Relaxed structures from a DFT study of interstitial O in amorphous In-Zn oxide (In:Zn = 2:1)

They can include metastable forms and reference structures, such as a clean host or a free molecule. Learned potentials proposed many of the starting structures, and made any amorphous part.

A periodic cell (In48O96Zn24), relaxed in r2SCAN:
168
Lattice="13.0218 0 0 0 13.0218 0 0 0 13.0218" pbc="T T T"
Zn 5.582 10.932 0.02
In 0.804 1.77 0.109
O 5.3 2.171 0.218
O 3.822 5.141 0.221
O 2.234 7.623 0.275
In 0.016 7.715 0.297
O 10.933 8.04 0.526
O 2.485 10.959 0.543
O 2.852 1.08 0.55
Zn 9.965 6.316 0.758
Zn 3.191 9.246 0.782
Zn 12.788 4.763 0.867
Zn 7.228 8.912 0.926
O 0.37 12.899 0.945
In 7.203 2.652 0.987
O 10.877 4.441 1.041
In 5.641 5.889 1.058
O 5.13 9.273 1.133
O 6.438 12.306 1.114
O 7.384 7.028 1.211
O 10.29 0.133 1.474
O 0.813 3.309 1.462
O 11.554 10.382 1.533
In 8.488 11.89 1.488
O 0.327 6.415 1.938
In 2.31 12.476 1.898
In 4.065 2.089 1.982
O 8.477 9.872 2.14
In 2.398 6.855 2.268
In 12.059 12.161 2.39
O 8.634 2.907 2.477
In 10.5 8.794 2.514
O 4.433 6.71 2.635
O 9.991 6.561 2.66
O 6.04 1.97 2.821
O 2.668 8.959 2.831
O 6.445 4.876 2.865
O 3.254 3.707 2.987
O 3.785 0.213 3.137
Zn 9.598 1.108 3.094
In 10.348 4.21 3.093
In 4.848 8.848 3.232
In 5.945 12.802 3.169
In 7.96 6.484 3.256
O 1.016 11.643 3.361
O 8.104 12.838 3.381
In 1.246 3.487 3.63
O 12.354 8.583 3.688
O 1.088 1.396 3.794
O 5.817 10.697 3.807
In 4.613 4.902 3.923
O 12.347 4.518 3.982
In 12.747 6.558 3.982
O 6.794 8.065 3.953
O 10.618 2.4 4.142
In 7.306 3.246 4.135
In 1.087 9.738 4.087
O 11.281 12.889 4.085
O 1.859 6.402 4.242
In 7.885 10.011 4.285
O 9.593 8.769 4.383
Zn 12.342 1.442 4.516
O 8.789 4.9 4.451
Zn 2.294 0.094 4.688
O 5.451 3.468 5.362
O 4.342 8.831 5.372
O 5.81 12.91 5.356
O 4.759 6.181 5.528
O 8.97 11.363 5.538
Zn 7.825 0.017 5.644
O 8.072 2.034 5.684
O 1.522 4.071 5.672
In 11.179 8.721 5.73
Zn 10.913 11.838 5.65
O 11.518 6.617 5.753
In 4.851 10.947 5.798
Zn 4.981 1.591 5.933
In 2.848 7.32 5.87
O 1.327 8.736 5.9
O 12.309 10.487 5.851
O 2.73 11.49 5.88
Zn 9.579 5.899 6.046
In 6.199 7.779 5.986
O 3.084 1.197 6.135
In 10.155 2.324 6.229
O 12.367 2.405 6.276
In 12.585 4.568 6.425
O 6.793 9.812 6.397
O 7.842 6.609 6.53
Zn 2.102 2.681 6.822
O 10.769 0.331 6.856
O 10.47 4.358 6.935
In 4.897 4.795 7.077
In 1.07 10.425 7.161
O 9.845 8.95 7.342
Zn 12.721 1 7.514
Zn 7.369 2.639 7.513
In 8.473 10.617 7.486
Zn 2.863 12.819 7.473
O 3.137 6.237 7.649
O 7.91 12.721 7.678
O 5.776 1.578 7.753
O 0.905 12.49 7.852
O 3.651 3.443 7.993
O 4.817 11.16 7.973
O 5.646 7.606 8.104
O 9.168 2.319 8.225
O 6.588 4.391 8.226
O 0.317 5.197 8.267
Zn 5.77 9.51 8.481
O 1.212 2.316 8.599
In 7.373 6.367 8.563
In 9.77 0.276 8.714
O 2.415 9.445 8.663
In 6.096 12.721 8.751
O 12.656 10.263 8.858
In 9.768 4.196 8.974
In 2.252 4.645 8.968
O 9.395 6.234 9.083
In 10.838 9.24 9.097
O 9.853 11.157 9.093
Zn 4.94 2.463 9.224
O 3.603 0.043 9.257
O 11.785 0.906 9.336
In 3.629 7.467 9.292
O 7.113 10.626 9.319
In 12.943 12.221 9.778
Zn 2.431 1.457 9.894
In 3.544 10.959 9.905
O 12.019 7.756 9.962
In 0.807 9.013 10.123
In 12.703 5.831 10.176
In 12.814 2.557 10.271
O 11.372 4.12 10.331
O 3.809 5.534 10.32
O 1.719 7.166 10.324
O 4.618 9.051 10.282
O 6.218 1.012 10.433
O 8.52 3.65 10.629
O 7.219 6.946 10.643
O 1.563 11.111 10.644
O 9.053 0.21 10.69
O 3.892 2.493 10.849
O 1.234 4.192 10.775
Zn 9.406 7.204 10.799
In 8.472 10.977 10.838
Zn 7.898 1.805 10.933
O 9.725 9.114 10.948
Zn 6.288 8.545 11.074
O 1.028 0.986 11.167
Zn 7.638 5.207 11.496
O 4.599 11.747 11.601
O 11.872 11.853 11.644
In 4.607 0.741 11.892
In 2.351 5.845 11.903
Zn 4.662 3.837 12.048
O 9.478 5.742 12.074
O 0.01 9.407 12.149
O 11.733 2.097 12.228
In 10.173 3.642 12.2
O 7.072 9.835 12.213
O 0.091 5.918 12.308
In 10.421 0.37 12.364
In 10.939 9.967 12.53
In 0.761 11.371 12.533
O 8.777 2.023 12.746
O 9.37 11.409 12.665
O 6.511 4.426 12.814

A periodic cell (In48O96Zn24), relaxed in r2SCAN:
168
Lattice="13.0218 0 0 0 13.0218 0 0 0 13.0218" pbc="T T T"
In 0.825 1.745 0.098
O 5.301 2.179 0.24
O 3.823 5.141 0.223
O 2.249 7.61 0.273
In 0.038 7.702 0.292
O 2.879 1.059 0.539
O 10.97 8.033 0.548
O 2.555 10.958 0.497
Zn 9.996 6.316 0.768
Zn 3.216 9.225 0.763
Zn 12.797 4.744 0.867
Zn 7.218 8.912 0.902
O 0.409 12.873 0.947
In 7.209 2.644 0.997
In 5.642 5.899 1.041
O 10.883 4.429 1.056
O 5.143 9.298 1.144
O 6.424 12.322 1.113
O 7.381 7.029 1.194
O 0.831 3.289 1.446
O 10.301 0.116 1.483
In 8.477 11.87 1.453
O 11.606 10.373 1.55
O 0.342 6.392 1.931
In 2.35 12.44 1.883
In 4.071 2.07 1.997
O 8.479 9.857 2.127
In 2.405 6.855 2.271
In 12.078 12.168 2.395
O 8.628 2.864 2.496
In 10.501 8.804 2.519
O 4.442 6.716 2.626
O 9.984 6.58 2.671
O 6.041 1.951 2.849
O 6.446 4.862 2.845
O 2.672 8.963 2.817
O 3.252 3.685 2.999
O 3.79 0.199 3.147
Zn 9.585 1.038 3.131
In 10.336 4.166 3.095
In 7.951 6.472 3.229
In 4.857 8.861 3.234
In 5.964 12.794 3.193
O 1.057 11.642 3.373
O 8.114 12.739 3.375
In 1.234 3.462 3.618
O 12.358 8.557 3.692
O 1.056 1.38 3.789
O 5.819 10.707 3.833
In 4.616 4.901 3.902
O 6.814 8.069 3.947
O 12.328 4.487 3.957
In 12.736 6.527 3.963
In 7.302 3.232 4.146
In 1.079 9.721 4.065
O 11.276 12.852 4.102
O 10.588 2.362 4.16
O 1.848 6.414 4.24
In 7.897 10.061 4.277
O 8.782 4.884 4.44
O 9.624 8.86 4.398
Zn 12.321 1.422 4.531
Zn 2.281 0.076 4.669
O 5.46 3.503 5.366
O 4.337 8.839 5.367
O 5.791 12.922 5.405
O 4.732 6.195 5.495
O 8.913 11.385 5.639
O 8.042 1.997 5.713
O 1.483 4.073 5.654
O 11.505 6.584 5.735
In 11.217 8.703 5.729
Zn 10.872 11.818 5.677
In 4.859 10.943 5.834
Zn 7.76 13.011 5.818
Zn 4.945 1.634 5.918
In 2.835 7.344 5.863
O 1.309 8.748 5.891
O 12.301 10.497 5.851
O 2.753 11.5 5.928
Zn 9.563 5.882 6.048
In 6.204 7.751 5.962
O 3.053 1.224 6.095
In 10.128 2.303 6.243
O 12.335 2.391 6.285
In 12.554 4.558 6.418
O 6.772 9.773 6.395
O 7.806 6.532 6.547
Zn 2.082 2.703 6.815
O 10.701 0.318 6.879
O 10.44 4.335 6.941
In 4.86 4.855 7.069
In 1.058 10.429 7.159
O 9.898 8.9 7.342
Zn 2.788 12.872 7.448
Zn 12.682 1.002 7.533
Zn 7.356 2.686 7.512
In 8.455 10.493 7.54
O 3.1 6.26 7.638
O 5.721 1.706 7.739
O 0.867 12.493 7.84
O 7.771 12.578 7.869
O 3.619 3.484 7.972
O 4.925 11.138 8.05
O 5.605 7.513 8.067
O 9.128 2.298 8.242
O 6.476 4.364 8.328
O 0.28 5.184 8.262
Zn 5.778 9.445 8.423
O 1.203 2.294 8.581
In 7.357 6.355 8.595
O 2.419 9.448 8.636
In 9.72 0.245 8.739
In 5.887 12.915 8.748
In 2.224 4.678 8.948
O 12.659 10.26 8.868
In 9.773 4.177 8.988
O 9.392 6.213 9.084
In 10.85 9.215 9.113
O 9.862 11.142 9.101
O 3.608 0.041 9.198
Zn 5.057 2.773 9.255
In 3.656 7.453 9.303
O 11.759 0.894 9.352
O 7.407 9.843 9.377
In 12.945 12.217 9.781
Zn 2.483 1.506 9.861
O 12.062 7.742 9.938
In 3.566 10.931 9.881
In 0.83 9.003 10.109
In 12.689 5.812 10.185
In 12.825 2.537 10.269
O 11.376 4.095 10.339
O 3.816 5.51 10.301
O 1.745 7.158 10.324
O 4.638 9.047 10.263
O 6.202 1.135 10.434
O 8.536 3.644 10.645
O 1.59 11.114 10.625
O 9.024 0.171 10.718
O 7.232 6.91 10.662
O 3.908 2.533 10.83
O 1.231 4.189 10.757
Zn 9.39 7.195 10.801
In 8.502 10.918 10.827
Zn 6.441 8.642 10.91
Zn 7.917 1.8 10.952
O 9.802 9.084 10.992
O 1.072 0.993 11.145
Zn 7.658 5.198 11.523
O 4.675 11.788 11.521
O 11.905 11.851 11.655
In 4.606 0.776 11.889
In 2.36 5.829 11.892
Zn 4.672 3.834 12.073
O 9.507 5.734 12.086
O 0.05 9.397 12.146
O 11.749 2.075 12.233
In 10.189 3.629 12.211
O 7.082 9.883 12.221
O 0.099 5.902 12.308
In 10.431 0.352 12.372
In 0.801 11.357 12.521
In 10.984 9.963 12.55
O 9.407 11.39 12.662
O 8.793 2.014 12.761
O 6.52 4.414 12.826
Zn 5.576 10.954 13.02

A periodic cell (In48O97Zn24), relaxed in r2SCAN:
169
Lattice="13.0218 0 0 0 13.0218 0 0 0 13.0218" pbc="T T T"
Zn 5.558 10.96 0.004
In 0.802 1.79 0.125
O 3.836 5.156 0.172
O 5.264 2.184 0.317
O 2.225 7.617 0.261
In 0.002 7.73 0.271
O 10.921 8.056 0.542
O 2.844 1.083 0.612
O 2.284 10.851 0.722
Zn 9.984 6.326 0.762
Zn 3.201 9.233 0.769
Zn 12.791 4.775 0.869
Zn 7.199 8.921 0.897
In 7.196 2.66 1.037
In 5.637 5.915 1.039
O 0.35 12.928 0.961
O 10.882 4.445 1.066
O 6.388 12.337 1.137
O 7.382 7.04 1.196
O 5.109 9.287 1.155
O 10.265 0.135 1.496
O 0.834 3.338 1.474
O 11.526 10.408 1.525
In 8.446 11.905 1.454
O 0.298 6.438 1.921
In 2.267 12.473 1.94
In 4.05 2.078 2.08
O 8.452 9.888 2.126
In 2.37 6.868 2.264
In 12.033 12.175 2.402
O 8.615 2.885 2.532
In 10.471 8.819 2.509
O 4.411 6.706 2.607
O 9.991 6.566 2.669
O 6.446 4.876 2.848
O 6.024 1.967 2.907
O 2.652 8.941 2.868
O 3.242 3.717 3.025
Zn 9.577 1.079 3.138
In 10.326 4.202 3.102
O 3.764 0.194 3.176
In 7.956 6.494 3.233
In 4.831 8.856 3.231
In 5.939 12.811 3.219
O 0.969 11.687 3.419
O 8.089 12.789 3.401
In 1.224 3.522 3.642
O 12.322 8.603 3.683
O 1.087 1.427 3.824
O 5.793 10.725 3.824
In 4.625 4.914 3.906
In 12.688 6.57 3.947
O 6.783 8.072 3.931
O 12.317 4.523 3.982
In 1.053 9.756 4.064
O 11.252 12.902 4.101
O 10.601 2.4 4.164
In 7.299 3.265 4.177
O 1.8 6.399 4.223
In 7.875 10.045 4.274
O 9.575 8.791 4.384
Zn 12.331 1.447 4.525
O 8.772 4.915 4.457
Zn 2.286 0.118 4.717
O 5.474 3.541 5.417
O 4.319 8.851 5.359
O 4.711 6.241 5.46
O 5.78 12.946 5.463
O 8.947 11.354 5.588
O 8.042 2.022 5.724
O 1.483 4.101 5.68
O 11.488 6.618 5.737
In 11.179 8.732 5.725
Zn 10.877 11.841 5.664
Zn 7.81 13.013 5.717
In 2.798 7.368 5.812
In 4.812 10.939 5.788
O 1.28 8.77 5.884
O 12.284 10.512 5.851
O 2.711 11.516 5.902
Zn 4.983 1.684 5.994
In 6.198 7.773 5.955
Zn 9.552 5.913 6.06
O 3.101 1.228 6.159
In 10.14 2.331 6.24
O 12.353 2.415 6.288
In 12.542 4.593 6.406
O 6.776 9.787 6.35
O 7.782 6.537 6.561
Zn 2.091 2.712 6.805
O 10.728 0.342 6.865
O 10.439 4.363 6.94
In 4.845 4.983 7.078
In 1.026 10.439 7.163
O 9.883 8.929 7.345
Zn 12.712 1.016 7.514
Zn 7.37 2.706 7.52
In 8.44 10.511 7.514
Zn 2.801 12.841 7.473
O 3.039 6.313 7.599
O 7.816 12.617 7.741
O 5.756 1.729 7.904
O 3.624 3.558 7.922
O 0.884 12.505 7.851
O 5.563 7.481 8.043
O 4.831 11.061 7.96
O 9.145 2.329 8.228
O 6.438 4.386 8.343
O 0.233 5.191 8.272
Zn 5.748 9.427 8.412
In 5.875 12.799 8.525
O 1.287 2.333 8.608
In 7.344 6.383 8.612
In 9.748 0.275 8.71
O 2.368 9.469 8.666
In 2.182 4.703 8.907
O 12.603 10.298 8.866
In 9.779 4.194 8.993
O 9.373 6.22 9.094
In 10.783 9.267 9.141
O 9.784 11.187 9.124
O 3.666 0 9.223
Zn 5.031 2.996 9.208
O 11.825 0.936 9.322
In 3.579 7.508 9.269
O 7.397 9.784 9.327
In 12.938 12.239 9.788
Zn 2.562 1.508 9.87
O 12 7.764 9.926
In 3.539 10.943 9.956
In 0.761 9.03 10.113
O 3.775 5.549 10.22
In 12.664 5.846 10.19
O 4.624 9.072 10.24
In 12.868 2.564 10.271
O 11.374 4.1 10.349
O 1.689 7.187 10.325
O 6.595 12.361 10.461
O 8.489 3.655 10.628
O 9.223 0.358 10.7
O 7.204 6.906 10.676
O 1.537 11.128 10.655
O 4.109 2.461 10.815
O 1.25 4.217 10.76
Zn 9.375 7.216 10.809
In 8.356 11.044 10.803
Zn 6.44 8.653 10.894
O 6.376 0.725 10.955
Zn 8.015 1.82 11.006
O 9.718 9.113 10.993
O 1.144 1.062 11.173
Zn 7.643 5.203 11.536
O 11.881 11.886 11.659
O 4.238 11.721 11.842
In 2.361 5.849 11.862
In 4.48 0.703 12.078
Zn 4.69 3.779 12.141
O 9.497 5.736 12.079
O 12.979 9.413 12.124
O 11.786 2.116 12.249
In 10.205 3.653 12.221
O 7.026 9.886 12.232
O 0.069 5.92 12.302
In 10.472 0.388 12.402
In 10.887 9.994 12.53
In 0.73 11.362 12.552
O 9.333 11.463 12.623
O 8.815 2.083 12.826
O 6.528 4.408 12.855

A periodic cell (In48O97Zn24), relaxed in HSE06:
169
Lattice="13.0218 0 0 0 13.0218 0 0 0 13.0218" pbc="T T T"
O 3.828 5.156 0.139
In 0.802 1.784 0.152
O 5.263 2.169 0.336
O 2.228 7.619 0.275
In 0.02 7.722 0.257
O 10.958 8.056 0.547
O 2.846 1.076 0.637
O 2.294 10.875 0.699
Zn 10.028 6.327 0.756
Zn 3.191 9.245 0.79
Zn 12.798 4.784 0.891
Zn 7.176 8.921 0.905
In 7.194 2.66 1.042
In 5.601 5.89 1.04
O 0.345 12.921 0.96
O 10.884 4.449 1.078
O 6.407 12.314 1.149
O 7.309 7.033 1.19
O 5.099 9.303 1.175
In 8.459 11.882 1.448
O 10.264 0.122 1.477
O 0.828 3.329 1.484
O 11.482 10.41 1.53
O 0.308 6.453 1.926
In 2.257 12.465 1.945
In 4.058 2.053 2.099
O 8.445 9.877 2.126
In 2.362 6.895 2.28
In 12.027 12.162 2.392
O 8.603 2.884 2.537
In 10.473 8.809 2.511
O 4.391 6.688 2.608
O 9.939 6.601 2.652
O 6.422 4.861 2.846
O 6.028 1.948 2.909
O 2.664 8.951 2.874
O 3.247 3.682 3.049
Zn 9.58 1.068 3.127
In 10.319 4.184 3.105
O 3.771 0.169 3.166
In 7.922 6.474 3.194
In 4.848 8.85 3.234
In 5.96 12.794 3.213
O 0.95 11.65 3.381
O 8.099 12.772 3.382
In 1.217 3.495 3.639
O 12.33 8.589 3.685
O 1.082 1.414 3.837
O 5.812 10.715 3.839
In 4.616 4.904 3.91
O 6.793 8.058 3.936
O 12.311 4.527 3.956
In 12.701 6.563 3.956
In 1.049 9.743 4.053
O 11.257 12.888 4.087
O 10.59 2.393 4.169
In 7.296 3.258 4.174
O 1.798 6.437 4.236
In 7.883 10.043 4.275
O 8.763 4.917 4.425
O 9.6 8.841 4.383
Zn 12.322 1.43 4.54
Zn 2.33 0.14 4.719
O 4.342 8.847 5.349
O 5.48 3.543 5.415
O 5.784 12.944 5.446
O 4.712 6.233 5.455
O 8.93 11.353 5.598
O 8.043 2.031 5.723
O 1.45 4.092 5.661
O 11.487 6.619 5.725
In 11.171 8.724 5.73
Zn 10.868 11.843 5.664
Zn 7.801 13.012 5.733
In 2.813 7.394 5.804
In 4.82 10.939 5.781
O 1.319 8.811 5.877
O 12.265 10.494 5.873
O 2.735 11.532 5.891
Zn 4.991 1.68 5.995
Zn 9.542 5.89 6.045
In 6.212 7.765 5.953
O 3.107 1.247 6.174
In 10.138 2.323 6.245
O 12.338 2.41 6.293
In 12.532 4.581 6.408
O 6.785 9.77 6.361
O 7.778 6.525 6.566
Zn 2.089 2.73 6.812
O 10.716 0.344 6.877
O 10.439 4.352 6.94
In 4.846 4.994 7.071
In 1.013 10.445 7.16
O 9.891 8.943 7.357
Zn 7.367 2.702 7.521
In 8.444 10.512 7.519
Zn 2.794 12.838 7.467
Zn 12.727 1.042 7.551
O 3.046 6.357 7.587
O 0.875 12.485 7.848
O 7.813 12.611 7.753
O 5.755 1.717 7.915
O 3.604 3.601 7.922
O 4.843 11.078 7.94
O 5.575 7.482 8.035
O 9.146 2.332 8.229
O 6.419 4.39 8.332
O 0.238 5.211 8.252
Zn 5.758 9.438 8.39
In 5.877 12.792 8.532
O 1.267 2.306 8.601
In 7.337 6.369 8.607
In 9.746 0.273 8.716
O 2.349 9.5 8.674
In 2.184 4.766 8.89
O 12.59 10.287 8.873
In 9.788 4.184 9
O 9.355 6.194 9.091
In 10.78 9.26 9.149
O 9.775 11.186 9.137
Zn 5.009 2.999 9.19
O 3.658 13.014 9.22
O 11.838 0.922 9.345
In 3.577 7.536 9.261
O 7.399 9.797 9.327
In 12.91 12.209 9.773
Zn 2.556 1.509 9.873
O 12.012 7.755 9.911
In 3.523 10.954 9.952
In 0.752 9.037 10.113
O 3.759 5.592 10.198
In 12.67 5.841 10.184
O 4.621 9.094 10.207
In 12.878 2.567 10.286
O 11.386 4.098 10.343
O 1.702 7.224 10.333
O 6.624 12.412 10.459
O 8.505 3.657 10.632
O 9.255 0.378 10.704
O 1.247 4.255 10.716
O 7.202 6.896 10.663
O 1.523 11.153 10.652
O 4.122 2.448 10.815
Zn 9.36 7.198 10.802
In 8.351 11.032 10.806
Zn 6.438 8.652 10.87
O 6.407 0.709 11.018
Zn 8.036 1.823 11.027
O 9.737 9.098 10.996
O 1.16 1.128 11.21
Zn 7.647 5.196 11.551
O 11.889 11.881 11.665
In 2.366 5.868 11.843
O 4.256 11.737 11.819
In 4.484 0.706 12.086
O 9.499 5.727 12.088
O 12.985 9.415 12.128
In 10.209 3.653 12.228
Zn 4.689 3.751 12.163
O 7.018 9.874 12.223
O 11.779 2.122 12.258
O 0.089 5.917 12.301
In 10.486 0.383 12.398
In 10.891 9.988 12.534
In 0.732 11.364 12.545
O 9.334 11.45 12.61
O 8.816 2.109 12.843
O 6.521 4.396 12.866
Zn 5.562 10.964 13.02

A periodic cell (In48O96Zn24), relaxed in HSE06:
168
Lattice="13.0218 0 0 0 13.0218 0 0 0 13.0218" pbc="T T T"
Zn 5.585 10.95 0.006
In 0.818 1.748 0.142
O 3.84 5.136 0.154
O 5.299 2.119 0.266
O 2.26 7.6 0.275
In 0.061 7.69 0.261
O 11.004 8.024 0.539
O 2.844 1.074 0.614
O 2.465 10.932 0.57
Zn 10.029 6.313 0.755
Zn 3.212 9.231 0.784
Zn 12.791 4.76 0.883
Zn 7.202 8.909 0.9
O 0.374 12.873 0.946
In 7.212 2.612 1.011
In 5.621 5.869 1.034
O 10.871 4.428 1.067
O 6.442 12.31 1.123
O 7.32 7.021 1.182
O 5.134 9.307 1.17
In 8.484 11.851 1.436
O 10.294 0.094 1.471
O 0.802 3.293 1.471
O 11.568 10.366 1.546
O 0.344 6.414 1.927
In 2.311 12.45 1.906
In 4.074 2.031 2.032
O 8.473 9.849 2.116
In 2.394 6.877 2.278
In 12.062 12.143 2.389
O 8.617 2.844 2.511
In 10.498 8.793 2.511
O 9.935 6.629 2.646
O 4.422 6.69 2.606
O 6.434 4.853 2.844
O 2.688 8.951 2.84
O 6.044 1.933 2.859
O 3.259 3.657 3.015
Zn 9.591 1.01 3.136
In 10.328 4.136 3.094
O 3.799 0.158 3.151
In 7.924 6.465 3.191
In 4.876 8.857 3.239
In 5.984 12.78 3.199
O 1.018 11.62 3.359
O 8.123 12.703 3.359
In 1.226 3.45 3.615
O 12.356 8.549 3.692
O 1.07 1.377 3.821
O 12.312 4.496 3.931
In 4.614 4.892 3.892
O 6.827 8.067 3.946
O 5.84 10.706 3.853
In 12.734 6.525 3.958
In 1.069 9.711 4.034
In 7.302 3.233 4.147
O 11.277 12.842 4.09
O 10.584 2.35 4.17
O 1.833 6.442 4.239
In 7.91 10.084 4.262
O 8.781 4.891 4.402
O 9.643 8.92 4.387
Zn 12.321 1.403 4.545
Zn 2.339 0.101 4.693
O 5.475 3.523 5.372
O 4.363 8.853 5.356
O 5.796 12.936 5.411
O 4.734 6.217 5.452
O 1.44 4.073 5.633
O 8.898 11.387 5.65
O 8.042 2.015 5.721
O 11.497 6.59 5.716
In 11.2 8.702 5.727
Zn 10.863 11.821 5.677
In 2.845 7.391 5.817
In 4.87 10.956 5.838
O 1.344 8.804 5.867
O 12.274 10.48 5.882
O 2.782 11.525 5.934
Zn 7.754 13.017 5.851
Zn 4.965 1.654 5.955
Zn 9.548 5.863 6.032
In 6.225 7.764 5.957
O 3.076 1.245 6.134
In 10.131 2.298 6.247
O 12.328 2.391 6.292
In 12.534 4.557 6.409
O 6.771 9.774 6.417
O 7.79 6.512 6.551
Zn 2.067 2.72 6.807
O 10.699 0.326 6.885
O 10.435 4.328 6.941
In 4.857 4.928 7.037
In 1.047 10.441 7.147
O 9.893 8.902 7.346
Zn 7.362 2.694 7.519
In 8.458 10.498 7.543
Zn 2.792 12.874 7.47
Zn 12.706 1.026 7.562
O 3.089 6.338 7.59
O 5.725 1.729 7.808
O 0.867 12.478 7.84
O 3.589 3.574 7.912
O 7.78 12.588 7.881
O 5.614 7.514 8.047
O 4.927 11.165 8.046
O 9.137 2.302 8.242
O 0.261 5.21 8.236
O 6.429 4.383 8.32
Zn 5.788 9.466 8.409
O 1.214 2.281 8.585
In 7.343 6.353 8.595
O 2.398 9.484 8.644
In 9.737 0.242 8.737
In 5.895 12.917 8.757
In 2.207 4.767 8.89
O 12.645 10.248 8.864
In 9.784 4.163 9
O 9.361 6.177 9.086
In 10.845 9.204 9.107
O 9.863 11.136 9.095
O 3.611 0.036 9.229
Zn 5.008 2.927 9.178
In 3.638 7.503 9.267
O 11.791 0.886 9.364
O 7.414 9.864 9.38
In 12.922 12.186 9.763
Zn 2.507 1.528 9.888
O 12.065 7.73 9.916
In 3.548 10.944 9.889
In 0.812 9.015 10.104
O 3.791 5.565 10.212
In 12.691 5.809 10.179
O 4.644 9.069 10.218
In 12.849 2.544 10.281
O 11.391 4.087 10.335
O 1.749 7.201 10.325
O 6.315 0.855 10.549
O 8.538 3.613 10.646
O 1.564 11.137 10.628
O 9.117 0.173 10.721
O 1.252 4.232 10.699
O 7.223 6.894 10.659
O 4.037 2.505 10.796
Zn 9.368 7.175 10.799
In 8.521 10.915 10.822
Zn 6.446 8.648 10.887
Zn 7.947 1.754 10.967
O 9.812 9.07 10.983
O 1.106 1.085 11.194
Zn 7.656 5.173 11.534
O 4.531 11.746 11.617
O 11.915 11.846 11.652
In 2.387 5.843 11.842
In 4.676 0.728 11.876
Zn 4.696 3.748 12.142
O 9.502 5.709 12.087
O 0.044 9.394 12.138
O 11.741 2.082 12.241
In 10.183 3.611 12.218
O 7.076 9.881 12.212
O 0.122 5.889 12.299
In 10.465 0.34 12.378
In 10.985 9.945 12.547
In 0.789 11.357 12.522
O 9.415 11.371 12.649
O 8.793 2.013 12.781
O 6.534 4.374 12.857
